Relaxed surfaces of BaGeIrO6 (P-31c)

Miller indices refer to the conventional cell with roughly a = 5.1 Å, c = 11.6 Å. A slab's termination, or an adsorbate's site, needn't be the most stable one. Unless it was free, the lattice is the bulk crystal's, which may come from another functional.

A (11-24) slab (12 Ba, 12 Ge, 12 Ir and 72 O atoms), relaxed in r2SCAN:
108
Lattice="8.8463 0 0 0 15.465 0 0 0 25.9007" pbc="T T F"
O 4.401 2.859 7.715
O 4.446 10.591 7.715
O 6.981 0.97 7.775
O 1.866 8.701 7.776
O 2.096 0.348 8.015
O 6.75 8.08 8.016
O 1.863 3.292 8.165
Ba 4.856 6.017 8.196
O 6.984 11.024 8.165
Ba 3.991 13.75 8.196
O 6.907 3.799 8.304
O 1.939 11.532 8.304
Ge 3.009 1.732 8.473
Ir 5.917 2.128 8.499
Ge 5.838 9.464 8.474
Ir 2.929 9.861 8.499
O 4.552 0.778 8.987
O 4.294 8.511 8.988
O 0.159 5.122 9.704
O 8.688 12.855 9.703
Ba 0.225 0.028 9.932
Ba 8.622 7.76 9.933
Ir 1.569 3.823 9.955
O 2.964 5.181 9.994
Ir 7.277 11.555 9.955
O 5.883 12.913 9.993
Ge 7.504 4.043 10.058
Ge 1.343 11.776 10.058
O 2.661 2.222 10.207
O 8.838 2.722 10.234
O 6.294 5.519 10.16
O 6.186 9.955 10.207
O 0.008 10.455 10.234
O 2.552 13.251 10.159
O 6.23 2.52 10.254
O 2.617 10.253 10.254
O 4.442 6.754 11.79
O 4.404 14.487 11.789
O 1.757 4.133 11.867
O 7.316 4.245 11.942
Ge 3.025 5.51 11.893
O 1.732 6.949 11.915
O 7.09 11.866 11.867
O 1.53 11.978 11.942
Ge 5.822 13.243 11.893
O 7.114 14.682 11.914
Ba 4.357 1.647 12.094
Ir 5.977 5.622 12.077
O 7.216 7.101 12.129
Ba 4.489 9.379 12.094
Ir 2.87 13.354 12.077
O 1.631 14.834 12.129
O 4.54 4.351 12.176
O 4.306 12.083 12.176
O 8.729 0.71 13.725
O 0.117 8.442 13.725
Ba 0.066 3.414 13.807
O 2.792 5.692 13.772
Ir 1.554 7.171 13.824
Ba 8.78 11.147 13.807
O 6.054 13.425 13.771
Ir 7.293 14.904 13.824
O 5.954 0.816 13.959
O 2.667 0.928 14.033
O 6.156 5.843 13.987
Ge 7.448 7.283 14.008
O 2.893 8.548 13.959
O 6.179 8.66 14.034
O 2.691 13.576 13.986
Ge 1.399 15.016 14.007
O 0.019 6.039 14.112
O 8.827 13.772 14.111
O 7.04 2.54 15.647
O 1.806 10.273 15.647
O 4.431 2.338 15.667
O 1.762 2.838 15.694
O 1.871 7.274 15.742
O 4.415 10.071 15.666
O 7.084 10.571 15.693
O 6.975 15.007 15.741
Ge 5.766 1.017 15.842
Ge 3.081 8.75 15.843
Ir 2.854 1.238 15.946
O 7.387 7.612 15.908
Ir 5.992 8.97 15.946
O 1.459 15.345 15.907
Ba 4.198 5.033 15.968
Ba 4.648 12.766 15.968
O 4.582 7.671 16.197
O 4.264 15.404 16.197
O 8.717 4.282 16.914
O 0.129 12.015 16.912
Ir 7.352 2.932 17.402
Ge 1.414 3.328 17.428
Ir 1.494 10.665 17.401
Ge 7.432 11.061 17.427
O 6.362 1.261 17.597
O 2.484 8.994 17.597
O 2.56 1.768 17.736
Ba 0.432 6.776 17.705
O 6.286 9.501 17.735
Ba 8.414 14.509 17.705
O 2.327 4.712 17.886
O 6.52 12.445 17.885
O 6.289 4.091 18.126
O 2.558 11.824 18.125
O 0.022 2.202 18.186
O 8.824 9.935 18.186

A (11-24) slab (12 Ba, 12 Ge, 12 Ir and 72 O atoms), relaxed in r2SCAN:
108
Lattice="8.8463 0 0 0 15.465 0 0 0 29.154" pbc="T T F"
O 0.486 1.871 9.029
O 8.359 9.604 9.028
O 6.414 7.042 9.264
O 2.432 14.775 9.263
O 0.078 7.183 9.749
O 8.769 14.915 9.749
Ir 1.544 0.707 9.818
O 6.343 1.573 9.842
Ir 7.302 8.44 9.819
O 2.504 9.306 9.842
O 2.997 1.943 9.894
Ba 0.423 4.513 9.852
O 5.849 9.675 9.894
Ba 8.423 12.245 9.852
O 2.576 6.253 9.963
O 6.27 13.986 9.963
Ge 1.702 7.71 10.155
Ge 7.145 15.442 10.155
O 4.67 3.375 11.47
O 4.177 11.108 11.471
Ba 4.579 6.02 11.571
Ba 4.267 13.752 11.57
O 1.706 0.867 11.653
Ir 6.088 2.111 11.721
Ge 3.169 2.248 11.695
O 7.412 3.534 11.675
O 1.928 3.708 11.705
O 7.141 8.599 11.654
Ir 2.759 9.843 11.721
Ge 5.677 9.98 11.696
O 1.435 11.266 11.675
O 6.918 11.44 11.706
O 7.204 0.51 11.895
O 1.642 8.242 11.894
O 4.53 0.971 12.04
O 4.316 8.704 12.04
O 0.153 5.131 13.315
O 8.694 12.864 13.315
O 2.874 2.451 13.543
O 5.972 10.183 13.544
O 6.331 2.449 13.61
Ir 1.656 3.943 13.605
Ge 7.562 3.884 13.569
O 6.272 5.268 13.621
O 2.515 10.182 13.611
Ge 1.284 11.617 13.569
Ir 7.19 11.676 13.605
O 2.574 13.001 13.621
O 2.989 5.313 13.678
O 5.857 13.046 13.677
Ba 8.801 0.106 13.836
O 0.184 2.728 13.821
Ba 0.046 7.838 13.836
O 8.662 10.461 13.821
Ba 4.469 1.581 15.318
O 4.607 6.691 15.333
Ba 4.377 9.313 15.318
O 4.239 14.424 15.333
O 7.412 4.106 15.477
O 1.849 4.151 15.533
Ir 6.079 5.476 15.549
O 1.909 6.97 15.543
O 1.434 11.839 15.476
O 6.997 11.884 15.533
Ir 2.767 13.209 15.549
O 6.938 14.702 15.544
Ge 3.139 5.535 15.585
O 7.297 6.969 15.61
Ge 5.707 13.268 15.585
O 1.549 14.701 15.611
O 4.576 4.288 15.839
O 4.27 12.02 15.839
O 8.74 0.716 17.114
O 0.107 8.448 17.114
O 6.065 1.177 17.259
O 2.781 8.909 17.26
O 6.351 5.712 17.448
Ir 1.664 7.309 17.433
O 2.495 13.444 17.449
Ir 7.182 15.041 17.433
O 2.718 0.82 17.501
O 2.989 5.886 17.479
Ge 7.592 7.171 17.458
O 6.129 8.552 17.5
O 5.858 13.618 17.479
Ge 1.254 14.904 17.459
Ba 0.156 3.4 17.584
Ba 8.691 11.132 17.583
O 0.247 6.044 17.683
O 8.6 13.777 17.684
Ge 6.125 1.71 18.999
Ge 2.721 9.442 18.999
O 6.999 3.166 19.191
O 1.847 10.899 19.191
O 6.926 0.113 19.312
Ir 2.879 0.98 19.336
Ba 4.847 4.906 19.302
O 7.421 7.477 19.26
O 1.919 7.846 19.312
Ir 5.968 8.712 19.335
Ba 4 12.639 19.302
O 1.427 15.209 19.26
O 4.501 2.237 19.405
O 4.345 9.969 19.405
O 1.991 2.377 19.891
O 6.856 10.109 19.89
O 4.91 7.548 20.126
O 3.937 15.281 20.125

A (10-12) slab (8 Ba, 8 Ge, 8 Ir and 48 O atoms, net moment 4 μB), relaxed in r2SCAN:
72
Lattice="5.1105 0 0 0.0118 14.6013 0 0 0 28.6112" pbc="T T F"
O 0.1 14.259 7.659
O 1.496 2.121 8.076
O 2.991 6.761 8.082
O 4.208 9.272 8.08
Ir 5.088 1.097 8.638
O 4.07 2.639 8.596
O 1.73 9.917 8.747
Ge 2.67 8.286 8.801
Ba 5.107 5.392 8.864
Ba 2.572 12.531 9.067
O 3.383 0.402 9.437
Ge 2.536 2.047 9.592
O 1.027 7.726 9.595
Ir 0.089 9.41 9.668
O 1.978 3.86 10.043
O 4.629 11.254 10.066
O 0.938 1.053 10.191
O 3.628 8.506 10.359
O 3.174 2.199 11.357
O 4.2 4.918 11.393
O 1.63 12.302 11.448
O 0.712 9.637 11.487
Ir 2.582 3.964 11.86
Ge 0.053 11.326 11.918
O 1.604 5.565 12.306
O 4.2 12.915 12.276
Ba 5.01 0.792 12.691
O 1 3.232 12.707
Ba 2.496 8.07 12.655
O 3.585 10.598 12.738
Ge 0.028 4.823 13.07
Ir 2.604 12.214 13.125
O 3.585 3.839 13.514
O 4.492 6.524 13.64
O 0.999 11.257 13.573
O 1.986 13.953 13.696
O 0.569 4.806 14.915
O 1.557 7.501 15.038
O 3.174 12.235 14.971
O 4.069 0.319 15.097
Ir 5.062 6.545 15.486
Ge 2.527 13.936 15.541
O 1.544 0.926 15.904
Ba 2.644 3.366 15.92
O 4.081 8.16 15.873
Ba 0.059 10.689 15.956
O 3.466 5.844 16.335
O 0.951 13.193 16.306
Ge 2.502 7.432 16.693
Ir 5.072 0.194 16.751
O 1.844 9.122 17.124
O 0.925 6.457 17.163
O 3.466 13.841 17.218
O 4.479 1.958 17.254
O 4.038 10.253 18.252
O 1.605 3.105 18.42
O 3.037 7.505 18.546
O 0.566 0.297 18.568
Ir 2.466 9.349 18.943
Ge 0.007 2.111 19.019
O 1.528 11.032 19.016
O 4.271 3.755 19.174
Ba 5.094 6.227 19.544
Ba 2.559 13.367 19.747
Ge 4.996 10.473 19.81
O 0.825 8.842 19.864
O 3.584 1.518 20.015
Ir 2.566 3.061 19.973
O 1.047 2.036 20.536
O 3.458 9.487 20.531
O 4.675 11.998 20.529
O 2.455 4.5 20.952

A (11-20) slab (12 Ba, 12 Ge, 12 Ir and 72 O atoms), relaxed in r2SCAN:
108
Lattice="8.8463 0 0 0 11.6164 0 0 0 30.5493" pbc="T T F"
O 2.319 2.47 7.613
O 6.528 8.278 7.613
O 5.993 1.823 7.944
O 2.853 7.632 7.945
O 8.75 1.355 8.667
O 0.096 7.163 8.667
Ge 7.235 2.427 8.928
Ge 1.612 8.235 8.928
Ir 1.306 2.656 8.989
O 8.656 3.748 8.985
Ir 7.541 8.465 8.989
O 0.191 9.556 8.985
Ba 4.614 0.006 9.072
Ba 4.233 5.814 9.072
O 6.201 3.915 9.809
O 2.644 9.724 9.809
O 2.482 4.018 9.909
O 6.365 9.826 9.909
O 1.767 1.756 10.522
O 7.08 7.564 10.522
O 7.056 1.717 10.63
O 1.791 7.525 10.63
O 4.361 1.962 10.803
O 4.485 7.77 10.803
Ba 0.018 5.632 11.146
Ba 8.829 11.441 11.145
Ge 2.94 3.029 11.449
Ge 5.906 8.838 11.449
Ir 5.866 2.995 11.458
Ir 2.98 8.803 11.459
O 4.379 4.15 11.944
O 4.467 9.959 11.944
O 1.644 3.99 12.429
O 7.193 3.994 12.432
O 1.654 9.803 12.432
O 7.202 9.799 12.429
O 2.786 1.906 12.986
O 6.06 7.715 12.986
O 5.985 1.974 13.089
O 2.862 7.783 13.09
O 8.807 1.819 13.334
O 0.039 7.628 13.334
Ir 1.452 2.859 13.99
Ge 7.35 2.903 14.006
Ge 1.497 8.712 14.006
Ir 7.395 8.668 13.99
Ba 4.432 0.02 14.059
Ba 4.415 5.829 14.059
O 8.813 3.9 14.635
O 0.033 9.709 14.635
O 2.7 3.955 14.997
O 6.141 4.022 14.994
O 2.705 9.831 14.994
O 6.146 9.764 14.997
O 1.718 1.767 15.556
O 7.123 1.834 15.552
O 1.723 7.643 15.552
O 7.128 7.576 15.556
O 4.39 1.889 15.915
O 4.456 7.698 15.914
Ge 2.927 2.886 16.543
Ba 0.008 5.77 16.49
Ge 5.92 8.695 16.544
Ba 8.838 11.578 16.49
Ir 5.875 2.93 16.56
Ir 2.972 8.739 16.56
O 4.384 3.97 17.215
O 4.462 9.779 17.215
O 1.561 3.815 17.46
O 7.285 9.624 17.46
O 7.209 3.883 17.564
O 1.637 9.692 17.564
O 2.769 1.796 18.117
O 6.067 1.799 18.121
O 2.779 7.608 18.121
O 6.077 7.604 18.117
O 8.802 1.64 18.606
O 0.044 7.448 18.605
Ir 1.443 2.795 19.091
Ge 7.364 2.76 19.1
Ge 1.483 8.569 19.1
Ir 7.403 8.604 19.091
Ba 4.441 0.158 19.404
Ba 4.405 5.966 19.404
O 8.784 3.828 19.746
O 0.062 9.636 19.746
O 2.632 4.073 19.92
O 6.214 9.881 19.92
O 6.19 4.034 20.027
O 2.656 9.842 20.027
O 6.905 1.772 20.64
O 1.941 7.581 20.64
O 1.779 1.874 20.74
O 7.068 7.683 20.74
Ba 0.191 5.784 21.477
Ba 8.656 11.592 21.477
O 4.233 2.042 21.565
Ir 5.729 3.133 21.56
Ge 2.811 3.363 21.621
O 4.613 7.851 21.564
Ir 3.117 8.942 21.561
Ge 6.035 9.171 21.622
O 4.327 4.435 21.882
O 4.519 10.243 21.883
O 1.57 3.967 22.605
O 7.276 9.775 22.605
O 6.741 3.32 22.936
O 2.104 9.128 22.936

A (10-13) slab (16 Ba, 16 Ge, 16 Ir and 96 O atoms, net moment 4 μB), relaxed in r2SCAN:
144
Lattice="10.2164 0 0 -2.5412 17.648 0 0 0 28.2949" pbc="T T F"
O 4.273 14.831 8.244
O -0.854 14.894 8.268
Ba 2.414 11.828 8.461
O 1.719 14.177 8.565
O 6.854 14.041 8.684
O -2.33 17.245 8.71
O 2.837 17.232 8.845
Ge 7.769 15.589 9.148
O 2.654 6.079 9.169
O 7.738 6.05 9.191
Ge 2.771 15.555 9.182
O 4.105 3.633 9.461
O 9.191 3.602 9.452
Ba 7.845 0.576 9.577
O -0.149 12.436 9.551
Ba 2.669 0.501 9.696
O 4.572 12.355 9.652
Ir 5.281 14.203 9.739
Ir 0.109 14.32 9.743
O 1.56 3.078 9.901
O 6.644 3.062 9.939
Ir 2.575 4.611 10.09
Ir 7.674 4.584 10.115
O 6.191 15.831 10.218
O 1.188 15.743 10.337
O 6.742 10.849 10.642
O 3.702 14.92 10.632
O -1.417 15.145 10.604
O 1.662 10.897 10.675
Ge 0.028 3.548 10.967
Ge 5.115 3.548 11.002
O 0.895 5.193 10.996
O 6.022 5.173 11.061
O 4.474 1.739 11.244
O 9.652 1.718 11.197
Ba -0.095 7.578 11.345
O -0.849 10.124 11.286
O 4.21 10.077 11.312
Ge 5.194 11.72 11.338
Ba 5.08 7.557 11.352
Ge 0.079 11.788 11.369
O 5.908 13.441 11.404
O 0.669 13.534 11.495
O 8.678 4.547 11.648
O 3.548 4.578 11.644
Ir 7.734 10.567 12.231
O 1.688 0.51 12.349
O 6.776 0.537 12.328
Ir 2.63 10.575 12.326
O -1.523 12.25 12.276
O 7.16 8.685 12.402
O 3.618 12.222 12.352
O 1.987 8.724 12.47
O 0.641 3.178 12.706
O 5.709 3.179 12.746
Ba 2.511 14.779 12.899
Ba 7.687 14.773 12.878
Ir 0.065 1.334 12.955
Ir 5.155 1.327 12.979
O 6.135 11.329 12.958
O 1.031 11.382 12.989
O 6.773 17.325 13.146
O 1.656 17.316 13.178
O -1.053 7.434 13.676
O 4.037 7.452 13.669
O 8.697 1.905 13.917
Ge 2.6 0.259 14.045
Ge 7.724 0.283 13.997
O 3.591 1.878 13.983
O 8.318 10.12 14.038
Ba 7.653 4.333 14.141
O 3.209 10.109 14.101
Ba 2.571 4.312 14.154
O 4.473 16.184 14.194
O 6.633 6.767 14.312
Ge 2.499 8.362 14.298
Ge 7.624 8.387 14.25
O -0.636 16.173 14.257
O 1.526 6.74 14.378
O 1.06 1.211 14.619
O 6.186 1.193 14.626
O 0.909 8.968 15.149
O 6.026 8.977 15.117
Ir -0.057 7.311 15.34
Ir 5.068 7.318 15.316
O 6.652 14.911 15.306
O 1.548 14.964 15.337
Ba -0.005 11.52 15.417
Ba 5.172 11.514 15.396
O 4.515 5.466 15.549
O -0.634 5.468 15.589
O 5.695 17.569 15.825
O 8.535 8.135 15.946
O 4.064 14.071 15.943
O 0.523 17.608 15.893
O 3.447 8.108 15.967
O -1.011 14.043 16.019
Ir 5.053 15.719 15.969
Ir -0.051 15.726 16.064
O 1.546 4.098 16.646
O 6.676 4.067 16.651
O 7.013 12.759 16.8
Ba 5.144 1.088 16.943
O 1.775 12.852 16.891
Ge 7.603 14.505 16.925
Ba 0.102 1.067 16.95
Ge 2.489 14.573 16.957
O -1.685 16.169 17.009
O 3.473 16.216 16.983
O 0.572 6.927 17.098
O 5.75 6.906 17.051
O 4.201 3.472 17.234
O 9.329 3.452 17.299
Ge -0.021 5.097 17.328
Ge 5.109 5.097 17.293
O 6.021 15.396 17.62
O -1.117 11.148 17.691
O 3.98 11.373 17.663
O 0.94 15.444 17.653
O 6.495 10.55 17.958
O 1.492 10.462 18.077
Ir 7.648 4.034 18.205
Ir 2.549 4.061 18.18
O 3.579 5.583 18.356
O 8.664 5.567 18.394
Ba 7.554 8.144 18.599
Ir 7.573 11.973 18.552
Ir 2.401 12.09 18.556
O 3.11 13.938 18.643
Ba 2.379 8.07 18.718
O 7.832 13.857 18.744
O 1.033 5.044 18.843
O 6.119 5.012 18.834
O 2.486 2.595 19.104
O 7.57 2.566 19.126
Ge -0.086 10.704 19.147
Ge 4.911 10.738 19.113
O 4.846 9.062 19.45
O -0.204 9.048 19.585
O 0.828 12.252 19.611
O 5.963 12.116 19.73
Ba 5.269 14.465 19.834
O 8.537 11.4 20.027
O 3.409 11.462 20.051
